Relaxed structures from a DFT study of these cases:
- Sn on Ga's site with added H near the interface of amorphous HfO2 on amorphous InGa3Zn2O8
- Sn on Ga's site near the interface of amorphous HfO2 on amorphous InGa3Zn2O8

They can include metastable forms and reference structures, such as a clean host or a free molecule. Learned potentials proposed many of the starting structures, and made any amorphous part.

A periodic cell (Ga29Hf40In10O160SnZn20, charge +1), relaxed in r2SCAN:
260
Lattice="11 0 0 0 11 0 0 0 25.96" pbc="T T T"
O 6.212 8.452 0.043
Ga 0.903 4.872 0.125
O 0.632 1.355 0.384
Ga 1.785 9.392 0.534
O 4.266 0 0.652
O 4.518 5.754 0.758
O 10.273 5.883 0.869
O 0.371 8.188 0.891
O 3.39 8.455 0.903
Zn 4.783 1.892 0.967
In 9.768 2.44 1.076
O 7.766 9.938 1.304
O 1.796 5.558 1.638
Zn 7.314 0.837 1.692
O 7.166 5.835 1.766
Zn 7.046 8.005 1.788
In 9.832 9.823 1.78
O 1.103 10.415 1.942
Ga 1.433 1.319 2.127
O 6.234 2.624 2.135
Zn 5.661 4.546 2.063
Ga 4.493 9.777 2.061
O 3.178 2.053 2.169
Ga 8.979 5.645 2.262
Ga 0.514 6.82 2.263
O 0.602 3.055 2.389
O 8.919 7.687 2.436
O 9.346 0.884 2.463
O 8.944 3.782 2.538
In 3.465 6.757 2.468
Zn 2.588 3.851 2.709
O 5.21 8.083 2.846
O 5.807 0.05 2.933
O 1.716 7.875 3.156
O 4.203 4.875 3.376
O 10.494 5.829 3.492
O 3.389 10.184 3.483
Zn 7.582 2.897 3.571
Zn 4.096 1.032 3.68
Ga 1.549 9.697 3.72
Ga 0.096 4.099 3.867
O 10.347 9.661 3.903
O 1.197 0.783 4.077
Ga 6.76 10.635 4.43
In 10.106 0.804 4.49
In 9.117 8.025 4.515
O 1.83 4.33 4.56
Ga 5.434 7.893 4.697
O 7.105 8.864 4.662
O 8.042 0.933 4.936
O 3.443 6.874 4.865
O 10.196 2.973 5.013
O 6.646 3.543 5.074
O 3.701 2.033 5.22
Ga 3.442 5.023 5.17
O 8.617 6.169 5.356
O 5.862 6.385 5.618
O 1.703 9.366 5.577
Ga 7.169 5.124 5.699
O 5.849 0.223 5.923
In 1.95 1.289 6.019
Ga 2.747 7.996 6.114
Zn 5.083 2.891 6.178
O 4.575 8.656 6.327
O 9.871 8.174 6.477
O 10.858 0.422 6.577
Ga 7.438 1.067 6.745
Zn 0.185 9.466 6.742
Ga 10.454 3.34 6.787
O 4.104 4.52 6.844
Ga 4.744 10.352 7.08
O 1.122 2.742 7.284
O 10.526 5.103 7.282
O 3.056 0.035 7.406
Sn 9.072 6.604 7.379
Zn 5.617 7.156 7.365
O 7.686 5.107 7.522
O 6.306 2.274 7.57
O 9.099 2.317 7.597
O 2.029 7.398 7.697
O 8.324 10.755 7.768
O 7.386 7.708 8.059
Ga 9.915 0.636 8.228
Zn 0.923 5.846 8.309
O 5.788 10.397 8.571
O 0.433 9.856 8.704
In 7.66 3.486 8.784
Ga 4.189 4.608 8.81
Ga 7.439 9.418 8.822
O 4.556 6.611 8.868
Ga 2.245 10.355 8.932
Zn 1.737 2.644 9.034
O 3.746 2.811 9.139
Zn 5.425 1.46 9.156
O 10.206 6.871 9.173
Ga 2.848 7.363 9.439
O 2.373 5.435 9.598
O 3.478 9.143 9.568
O 5.936 4.528 9.724
O 1.94 0.785 9.992
Ga 10.725 8.687 10.009
O 9.891 0.988 10.06
O 7.127 1.95 10.124
O 8.937 9.295 10.093
In 6.265 6.567 10.223
O 6.416 8.775 10.431
O 8.849 4.102 10.498
Ga 9.543 5.827 10.649
O 1.335 7.815 10.586
O 1.078 3.145 10.749
Ga 4.87 9.833 10.697
O 4.805 0.649 10.767
Ga 8.299 0.87 11.043
O 8.127 6.827 11.096
Zn 0.481 0.434 11.158
In 3.317 1.972 11.218
Ga 1.815 4.779 11.432
Zn 7.158 3.409 11.583
O 3.513 3.995 11.694
O 10.954 5.335 11.687
Ga 7.942 8.752 11.656
O 0.072 9.584 11.845
O 5.021 6.672 11.887
In 10.236 3.124 12.033
O 7.69 10.608 12.219
O 4.546 9.354 12.416
O 8.301 2.055 12.523
Ga 4.694 5.04 12.542
Ga 1.127 8.018 12.488
O 10.942 1.271 12.825
O 2.093 6.302 12.818
O 2.781 0.912 12.923
O 6.213 4.13 12.996
Zn 5.695 8.023 13.217
O 1.253 3.703 13.323
O 7.6 8.154 13.342
O 10.582 7.406 13.415
Zn 10.349 10.374 13.468
Zn 3.447 10.203 13.633
O 9.681 4.183 13.817
Hf 0.224 5.51 13.873
O 2.1 8.609 14.045
Hf 7.395 0.785 14.099
Hf 1.533 1.917 14.103
O 4.271 5.221 14.389
Zn 8.912 7.427 14.547
O 5.707 2.014 14.716
Hf 3.163 6.914 14.71
O 8.907 10.654 14.74
O 4.91 7.919 14.983
O 0.526 10.803 15.041
Hf 5.726 4.008 15.058
O 8.44 2.118 15.345
O 6.101 10.596 15.262
O 1.64 5.662 15.363
O 3.004 2.417 15.494
O 3.284 10.556 15.527
O 7.322 5.047 15.606
O 10.054 5.939 15.618
O 0.366 2.208 15.753
Hf 9.125 4.066 15.822
Hf 9.926 0.843 16.102
Hf 4.582 0.967 16.116
Hf 1.551 9.46 16.15
O 7.937 7.869 16.161
Hf 6.154 8.855 16.424
O 2.683 7.669 16.598
O 10.976 8.107 16.697
O 5.387 3.967 17.043
Hf 1.814 2.991 17.146
O 10.949 4.123 17.069
Hf 0.673 6.208 17.078
O 10.118 10.383 17.497
O 5.945 1.219 17.599
O 5.47 7.194 17.567
O 8.433 4.277 17.741
Hf 9.126 8.495 17.737
Hf 6.845 5.634 17.803
O 9.513 1.842 17.876
O 3.487 1.873 17.885
O 4.923 9.733 17.9
O 7.484 9.703 17.886
O 2.13 10.092 17.894
O 2.179 4.827 18.01
Hf 3.677 8.089 18.425
O 1.036 1.784 18.563
O 8.234 6.853 18.692
Hf 5.269 2.848 18.792
Hf 10.049 3.659 18.91
O 10.748 5.773 18.914
O 1.651 7.519 18.983
Hf 10.069 0.429 19.244
Hf 6.404 10.948 19.193
Hf 2.673 0.499 19.31
O 6.089 4.77 19.434
O 10.131 8.442 19.54
O 3.836 6.465 19.668
O 6.913 2.107 19.787
Hf 1.784 5.627 19.912
O 4.629 0.941 19.983
O 3.26 9.432 20.08
O 8.352 10.816 20.102
O 0.769 10.799 20.184
O 0.736 3.907 20.323
O 8.876 4.545 20.311
O 4.18 3.451 20.423
O 9.856 2.09 20.456
Hf 9.459 6.524 20.453
Hf 0.964 8.78 20.495
O 6.127 9.746 20.897
O 2.371 1.596 21.127
Hf 4.749 5.333 21.162
Hf 7.595 3.27 21.271
O 0.405 6.801 21.273
O 8.04 7.697 21.326
Hf 0.568 2.288 21.506
O 2.664 5.597 21.74
Hf 4.37 9.053 21.85
Hf 8.074 9.648 21.785
O 10.242 9.473 21.915
Hf 4.217 2.012 21.979
O 6.641 4.921 21.993
O 5.282 7.186 22.018
O 2.288 8.451 22.127
O 6.229 2.151 22.506
O 4.252 10.968 22.517
O 9.133 5.774 22.551
O 8.702 2.809 22.921
O 4.248 3.976 22.889
Hf 7.217 6.702 22.96
O 0.5 3.47 23.115
Hf 1.644 6.779 23.051
O 0.421 0.95 23.218
O 7.119 8.751 23.463
O 8.637 10.784 23.46
Hf 10.641 10.176 23.701
Hf 9.688 4.343 23.826
O 3.181 1.723 24.007
O 0.364 8.243 23.957
O 4.242 8.925 24.012
Hf 7.113 2.227 24.4
O 3.084 6.352 24.419
O 0.31 5.814 24.482
O 5.773 5.983 24.48
Hf 3.93 10.869 24.545
O 6.079 0.338 24.711
Hf 1.286 2.167 24.654
Hf 4.149 4.486 24.761
O 8.383 6.765 24.811
O 1.915 10.339 24.945
O 8.038 3.997 25.022
Hf 7.486 9.949 25.117
Hf 10.179 7.396 25.327
O 5.44 3.029 25.405
Hf 4.594 7.47 25.36
O 9.594 9.457 25.446
O 10.689 3.522 25.516
O 2.345 3.818 25.463
Zn 7.18 5.519 25.812
O 8.223 1.332 25.89

A periodic cell (Ga29Hf40In10O160SnZn20, charge +1), relaxed in r2SCAN:
260
Lattice="11 0 0 0 11 0 0 0 25.96" pbc="T T T"
O 6.244 8.424 0.008
Ga 0.87 4.852 0.165
O 0.629 1.339 0.382
Ga 1.806 9.378 0.537
O 4.516 5.747 0.741
O 4.266 10.997 0.655
O 10.28 5.847 0.936
O 0.464 8.132 0.857
O 3.429 8.461 0.904
Zn 4.772 1.892 0.962
In 9.751 2.448 1.083
O 7.712 9.969 1.296
Zn 7.289 0.855 1.671
O 1.831 5.524 1.655
O 7.178 5.855 1.713
Zn 7.066 7.974 1.746
In 9.808 9.823 1.776
O 1.081 10.392 1.946
Zn 5.692 4.569 2.041
Ga 1.422 1.305 2.119
O 6.229 2.626 2.111
Ga 4.497 9.776 2.072
O 3.17 2.04 2.172
Ga 0.523 6.793 2.253
O 9.002 7.779 2.303
O 0.602 3.041 2.377
In 3.477 6.762 2.447
O 9.344 0.869 2.456
Ga 8.905 5.633 2.507
O 8.932 3.743 2.562
Zn 2.618 3.852 2.681
O 5.78 0.068 2.947
O 5.228 8.082 2.852
O 1.732 7.859 3.153
O 4.234 4.889 3.371
O 10.6 5.826 3.546
O 3.377 10.17 3.494
Zn 7.557 2.866 3.574
Zn 4.074 1.026 3.685
Ga 1.539 9.671 3.718
Ga 0.141 4.083 3.86
O 10.312 9.655 3.951
O 1.185 0.769 4.075
O 8.222 6.054 4.324
In 9.042 7.998 4.415
Ga 6.749 10.656 4.427
In 10.093 0.803 4.475
O 1.875 4.261 4.567
Ga 5.434 7.894 4.702
O 7.094 8.894 4.691
O 8.031 0.957 4.934
O 3.477 6.875 4.878
O 10.226 2.974 5.018
O 6.582 3.529 5.052
Ga 3.452 5.021 5.149
O 3.698 2.005 5.242
Ga 7.16 5.166 5.472
O 1.636 9.315 5.581
O 5.916 6.462 5.718
O 5.85 0.234 5.934
In 1.92 1.309 6
Ga 2.74 7.994 6.11
Zn 5.07 2.899 6.175
O 4.555 8.68 6.338
O 9.784 7.986 6.38
O 10.829 0.386 6.571
Ga 7.426 1.069 6.74
Zn 0.06 9.406 6.668
Ga 10.441 3.369 6.783
O 4.089 4.537 6.84
Ga 4.722 10.38 7.077
O 7.883 5.096 7.226
O 1.094 2.739 7.299
O 10.552 5.149 7.266
O 3.025 0.041 7.376
Zn 5.57 7.209 7.411
O 6.314 2.295 7.564
O 9.103 2.33 7.594
Sn 9.097 6.628 7.601
O 2.035 7.382 7.699
O 8.314 10.749 7.767
Ga 9.91 0.643 8.214
O 7.381 7.675 8.165
Zn 1.01 5.782 8.256
O 5.771 10.408 8.575
In 7.669 3.547 8.702
O 0.404 9.802 8.654
Ga 4.196 4.633 8.779
O 4.535 6.649 8.909
Ga 7.42 9.446 8.855
Ga 2.204 10.342 8.879
Zn 1.762 2.634 9.027
O 3.769 2.835 9.141
Zn 5.443 1.499 9.167
O 10.241 6.883 9.261
Ga 2.832 7.382 9.452
O 6 4.61 9.565
O 2.382 5.43 9.604
O 3.458 9.169 9.552
O 1.939 0.77 9.958
O 9.902 0.98 10.046
O 7.153 2.011 10.1
Ga 10.74 8.727 10.055
O 8.935 9.302 10.104
In 6.262 6.608 10.242
O 8.852 4.145 10.442
O 6.407 8.81 10.453
O 1.349 7.827 10.61
Ga 9.546 5.844 10.736
Ga 4.842 9.861 10.688
O 4.825 0.678 10.777
O 1.124 3.124 10.762
Ga 8.303 0.907 11.025
O 8.124 6.85 11.129
Zn 0.501 0.451 11.155
In 3.31 1.976 11.217
Ga 1.844 4.77 11.444
Zn 7.208 3.439 11.567
O 3.549 4.002 11.687
O 10.976 5.3 11.701
Ga 7.94 8.79 11.676
O 5.033 6.677 11.905
O 0.082 9.594 11.851
In 10.264 3.125 12.045
O 7.682 10.649 12.206
O 4.52 9.352 12.401
O 8.337 2.082 12.505
Ga 1.143 8.014 12.506
Ga 4.709 5.046 12.563
O 10.954 1.269 12.819
O 2.11 6.293 12.826
O 2.774 0.901 12.911
O 6.241 4.139 12.975
Zn 5.696 8.051 13.221
O 1.273 3.693 13.329
O 10.581 7.385 13.389
O 7.603 8.194 13.36
Zn 10.363 10.394 13.472
Zn 3.451 10.202 13.642
O 9.694 4.191 13.816
Hf 0.248 5.503 13.889
Hf 7.396 0.79 14.098
Hf 1.542 1.903 14.116
O 2.101 8.603 14.058
O 4.298 5.222 14.404
Zn 8.918 7.422 14.549
O 5.708 2.016 14.703
Hf 3.178 6.915 14.727
O 8.918 10.665 14.732
O 4.915 7.933 14.983
O 0.548 10.825 15.041
Hf 5.764 4.009 15.056
O 8.434 2.125 15.339
O 6.116 10.601 15.26
O 1.661 5.655 15.377
O 2.999 2.407 15.497
O 3.297 10.557 15.531
O 7.35 5.056 15.597
O 10.074 5.941 15.619
O 0.343 2.236 15.739
Hf 9.15 4.062 15.831
Hf 9.927 0.852 16.104
Hf 4.589 0.976 16.118
O 7.947 7.877 16.159
Hf 1.552 9.465 16.163
Hf 6.164 8.86 16.437
O 2.69 7.674 16.604
O 10.986 8.108 16.694
O 5.405 3.952 17.028
O 10.962 4.131 17.079
Hf 0.69 6.213 17.095
Hf 1.817 2.999 17.15
O 10.137 10.384 17.487
O 5.947 1.212 17.599
O 5.476 7.189 17.559
O 8.441 4.274 17.733
Hf 9.135 8.497 17.74
Hf 6.855 5.633 17.805
O 9.511 1.84 17.873
O 3.493 1.881 17.886
O 4.936 9.724 17.915
O 7.497 9.709 17.888
O 2.142 10.096 17.896
O 2.191 4.828 18.018
Hf 3.682 8.085 18.438
O 1.038 1.78 18.547
O 8.24 6.853 18.686
Hf 5.274 2.846 18.795
Hf 10.055 3.654 18.916
O 10.752 5.773 18.917
O 1.653 7.516 18.983
Hf 10.072 0.422 19.242
Hf 6.409 10.948 19.208
Hf 2.678 0.504 19.315
O 6.085 4.77 19.422
O 10.135 8.447 19.54
O 3.837 6.464 19.674
O 6.917 2.101 19.784
Hf 1.783 5.624 19.927
O 4.632 0.939 19.982
O 3.256 9.428 20.087
O 8.36 10.813 20.108
O 0.772 10.799 20.181
O 0.736 3.899 20.322
O 8.867 4.538 20.292
O 9.862 2.084 20.449
O 4.185 3.449 20.425
Hf 9.462 6.516 20.456
Hf 0.966 8.781 20.51
O 6.133 9.748 20.907
O 2.37 1.602 21.122
Hf 4.745 5.331 21.175
Hf 7.598 3.265 21.273
O 0.407 6.797 21.273
O 8.047 7.694 21.319
Hf 0.563 2.278 21.518
O 2.661 5.598 21.749
Hf 8.09 9.639 21.794
Hf 4.371 9.051 21.858
O 10.262 9.466 21.925
Hf 4.213 2.015 21.989
O 6.64 4.915 21.984
O 5.285 7.185 22.017
O 2.28 8.448 22.143
O 6.227 2.147 22.498
O 9.135 5.751 22.515
O 4.243 10.97 22.515
O 8.707 2.801 22.911
O 4.244 3.976 22.893
Hf 7.225 6.695 22.955
O 0.497 3.467 23.114
Hf 1.629 6.774 23.071
O 0.426 0.936 23.221
O 7.136 8.741 23.459
O 8.659 10.765 23.474
Hf 10.656 10.156 23.726
Hf 9.684 4.349 23.828
O 3.176 1.722 24.009
O 0.341 8.216 23.977
O 4.251 8.927 24.009
Hf 7.109 2.223 24.394
O 3.087 6.355 24.414
O 0.299 5.796 24.5
O 5.781 5.971 24.468
Hf 3.929 10.869 24.546
O 6.076 0.331 24.701
Hf 1.278 2.167 24.659
Hf 4.138 4.483 24.771
O 8.414 6.72 24.772
O 1.917 10.323 24.945
O 8.032 3.98 25.004
Hf 7.489 9.952 25.122
Hf 4.613 7.462 25.346
O 5.43 3.02 25.397
Hf 10.181 7.364 25.386
O 10.676 3.499 25.51
O 2.331 3.817 25.47
O 9.6 9.442 25.485
Zn 7.214 5.512 25.8
O 8.223 1.33 25.877

A periodic cell (Ga29Hf40In10O160SnZn20, charge +1), relaxed in HSE06:
260
Lattice="11 0 0 0 11 0 0 0 25.96" pbc="T T T"
O 6.205 8.46 0.049
Ga 0.899 4.88 0.113
O 0.633 1.367 0.399
Ga 1.776 9.399 0.549
O 4.277 0.004 0.655
O 4.504 5.768 0.754
O 10.267 5.9 0.865
O 0.351 8.206 0.903
O 3.384 8.465 0.903
Zn 4.775 1.9 0.974
In 9.775 2.444 1.086
O 7.789 9.933 1.289
O 1.785 5.564 1.626
Zn 7.324 0.832 1.685
O 7.17 5.833 1.754
Zn 7.044 8.004 1.792
In 9.831 9.827 1.798
O 1.092 10.422 1.956
Ga 1.426 1.322 2.143
O 6.219 2.636 2.138
Zn 5.65 4.566 2.058
Ga 4.491 9.783 2.064
O 3.167 2.055 2.18
Ga 8.982 5.654 2.262
Ga 0.508 6.821 2.261
O 0.598 3.05 2.408
O 9.348 0.889 2.472
O 8.943 3.791 2.526
In 3.455 6.766 2.458
O 8.908 7.679 2.467
Zn 2.578 3.858 2.711
O 5.813 0.048 2.931
O 5.194 8.085 2.851
O 1.719 7.876 3.141
O 4.187 4.899 3.369
O 10.499 5.819 3.483
O 3.381 10.192 3.475
Zn 7.563 2.94 3.553
Zn 4.083 1.034 3.686
Ga 1.549 9.696 3.724
Ga 0.098 4.1 3.876
O 10.326 9.665 3.904
O 1.187 0.779 4.098
Ga 6.755 10.633 4.431
In 10.101 0.806 4.498
In 9.095 8.042 4.533
O 1.831 4.343 4.56
Ga 5.419 7.885 4.699
O 7.087 8.863 4.655
O 3.447 6.887 4.87
O 8.047 0.901 4.96
O 10.209 2.972 5.023
O 6.653 3.567 5.077
O 3.7 2.013 5.243
Ga 3.436 5.042 5.166
O 8.616 6.185 5.366
O 5.864 6.391 5.632
O 1.687 9.349 5.572
Ga 7.175 5.139 5.72
O 5.839 0.217 5.919
In 1.945 1.293 6.028
Ga 2.749 8.004 6.118
Zn 5.085 2.903 6.176
O 4.57 8.661 6.327
O 9.872 8.176 6.479
O 10.847 0.425 6.593
Ga 7.412 1.045 6.745
Ga 10.462 3.353 6.793
O 4.096 4.526 6.836
Zn 0.182 9.474 6.758
Ga 4.737 10.353 7.08
O 1.117 2.728 7.294
O 10.541 5.119 7.266
O 3.047 0.023 7.404
Sn 9.085 6.608 7.378
Zn 5.629 7.179 7.376
O 7.716 5.109 7.53
O 6.317 2.276 7.568
O 9.112 2.35 7.62
O 2.049 7.396 7.699
O 8.315 10.773 7.783
O 7.407 7.719 8.037
Ga 9.892 0.676 8.22
Zn 0.927 5.865 8.308
O 5.795 10.394 8.557
O 0.466 9.832 8.716
In 7.658 3.494 8.793
Ga 4.192 4.616 8.802
Ga 7.447 9.411 8.818
O 4.563 6.622 8.877
Ga 2.256 10.359 8.943
Zn 1.756 2.643 9.042
O 3.755 2.821 9.149
Zn 5.441 1.464 9.162
O 10.204 6.859 9.175
Ga 2.855 7.366 9.438
O 2.385 5.434 9.595
O 3.478 9.146 9.586
O 5.935 4.545 9.698
O 1.954 0.789 10.003
Ga 10.738 8.681 10.01
O 9.884 0.969 10.055
O 7.131 1.97 10.139
O 8.946 9.278 10.089
In 6.252 6.56 10.244
O 6.418 8.771 10.42
O 8.85 4.099 10.513
O 1.342 7.798 10.59
O 1.054 3.16 10.741
Ga 9.541 5.821 10.652
Ga 4.878 9.827 10.702
O 4.807 0.64 10.758
Ga 8.301 0.883 11.046
Zn 0.475 0.429 11.144
O 8.119 6.821 11.072
In 3.336 1.963 11.218
Ga 1.812 4.776 11.42
Zn 7.201 3.421 11.618
Ga 7.943 8.756 11.639
O 3.5 3.978 11.703
O 10.954 5.34 11.694
O 0.087 9.572 11.839
O 5.033 6.644 11.91
In 10.259 3.123 12.052
O 7.693 10.615 12.209
O 4.566 9.351 12.418
O 8.331 2.048 12.531
Ga 1.134 8.002 12.488
Ga 4.681 5.017 12.557
O 10.974 1.269 12.824
O 2.097 6.289 12.82
O 2.811 0.924 12.928
O 6.191 4.097 13.009
Zn 5.71 8.015 13.222
O 1.251 3.696 13.33
O 7.615 8.151 13.316
O 10.598 7.4 13.424
Zn 10.384 10.378 13.468
Zn 3.452 10.195 13.626
O 9.689 4.18 13.82
Hf 0.235 5.504 13.874
O 2.113 8.597 14.04
Hf 7.413 0.773 14.107
Hf 1.556 1.916 14.106
O 4.271 5.208 14.4
Zn 8.922 7.44 14.536
O 5.728 2.001 14.742
Hf 3.172 6.907 14.713
O 8.928 10.655 14.733
O 4.924 7.901 14.986
Hf 5.72 3.992 15.075
O 0.537 10.784 15.053
O 8.468 2.105 15.348
O 6.118 10.586 15.271
O 1.647 5.667 15.363
O 3.025 2.412 15.501
O 3.292 10.55 15.525
O 7.318 5.025 15.619
O 10.066 5.923 15.62
O 0.4 2.184 15.761
Hf 9.128 4.061 15.824
Hf 9.945 0.831 16.105
Hf 4.595 0.947 16.125
O 7.957 7.879 16.154
Hf 1.571 9.442 16.155
Hf 6.164 8.838 16.434
O 2.703 7.665 16.597
O 10.991 8.091 16.71
O 5.399 3.961 17.065
O 10.953 4.102 17.068
Hf 0.67 6.183 17.077
Hf 1.826 2.973 17.152
O 10.108 10.37 17.5
O 5.95 1.203 17.612
O 5.49 7.177 17.575
O 8.445 4.264 17.744
Hf 9.132 8.481 17.742
Hf 6.848 5.602 17.822
O 9.536 1.829 17.879
O 3.497 1.857 17.886
O 4.931 9.713 17.899
O 7.482 9.675 17.9
O 2.146 10.075 17.896
O 2.172 4.816 18.006
Hf 3.687 8.07 18.43
O 1.055 1.761 18.563
O 8.244 6.834 18.692
Hf 5.273 2.823 18.807
Hf 10.06 3.644 18.915
O 10.758 5.755 18.922
O 1.666 7.504 18.989
Hf 10.08 0.418 19.244
Hf 6.408 10.929 19.198
Hf 2.677 0.484 19.312
O 6.113 4.731 19.459
O 10.137 8.42 19.544
O 3.84 6.431 19.659
O 6.912 2.086 19.804
Hf 1.786 5.614 19.911
O 4.63 0.93 19.985
O 3.277 9.411 20.08
O 8.361 10.801 20.096
O 0.781 10.776 20.176
O 0.746 3.891 20.323
O 8.889 4.526 20.319
O 4.188 3.44 20.434
O 9.887 2.071 20.45
Hf 9.461 6.512 20.452
Hf 0.968 8.763 20.493
O 6.135 9.744 20.904
O 2.376 1.581 21.13
Hf 4.739 5.326 21.174
Hf 7.567 3.287 21.27
O 0.41 6.792 21.274
O 8.05 7.691 21.331
Hf 0.58 2.279 21.512
O 2.664 5.6 21.741
Hf 8.082 9.642 21.782
Hf 4.377 9.055 21.856
O 10.248 9.469 21.916
Hf 4.217 2.004 21.987
O 6.628 4.931 22.005
O 5.278 7.187 22.011
O 2.29 8.447 22.123
O 6.221 2.165 22.518
O 4.26 10.967 22.529
O 9.125 5.769 22.553
O 8.687 2.816 22.909
O 4.235 3.972 22.892
Hf 7.214 6.708 22.957
Hf 1.645 6.784 23.049
O 0.498 3.459 23.121
O 0.424 0.948 23.23
O 7.109 8.755 23.451
O 8.643 10.77 23.458
Hf 10.644 10.173 23.698
Hf 9.689 4.334 23.816
O 3.177 1.716 24.015
O 0.377 8.247 23.965
O 4.237 8.928 24.015
Hf 7.107 2.241 24.407
O 3.083 6.356 24.419
O 0.305 5.818 24.477
O 5.767 5.994 24.482
Hf 3.934 10.869 24.554
O 6.094 0.341 24.722
Hf 1.286 2.168 24.665
Hf 4.144 4.497 24.757
O 8.382 6.797 24.803
O 8.037 4.012 25.001
O 1.924 10.347 24.968
Hf 7.49 9.936 25.107
Hf 10.181 7.403 25.326
O 5.432 3.042 25.409
Hf 4.59 7.477 25.364
O 9.598 9.457 25.433
O 10.685 3.527 25.522
O 2.341 3.823 25.458
Zn 7.194 5.536 25.799
O 8.226 1.371 25.904
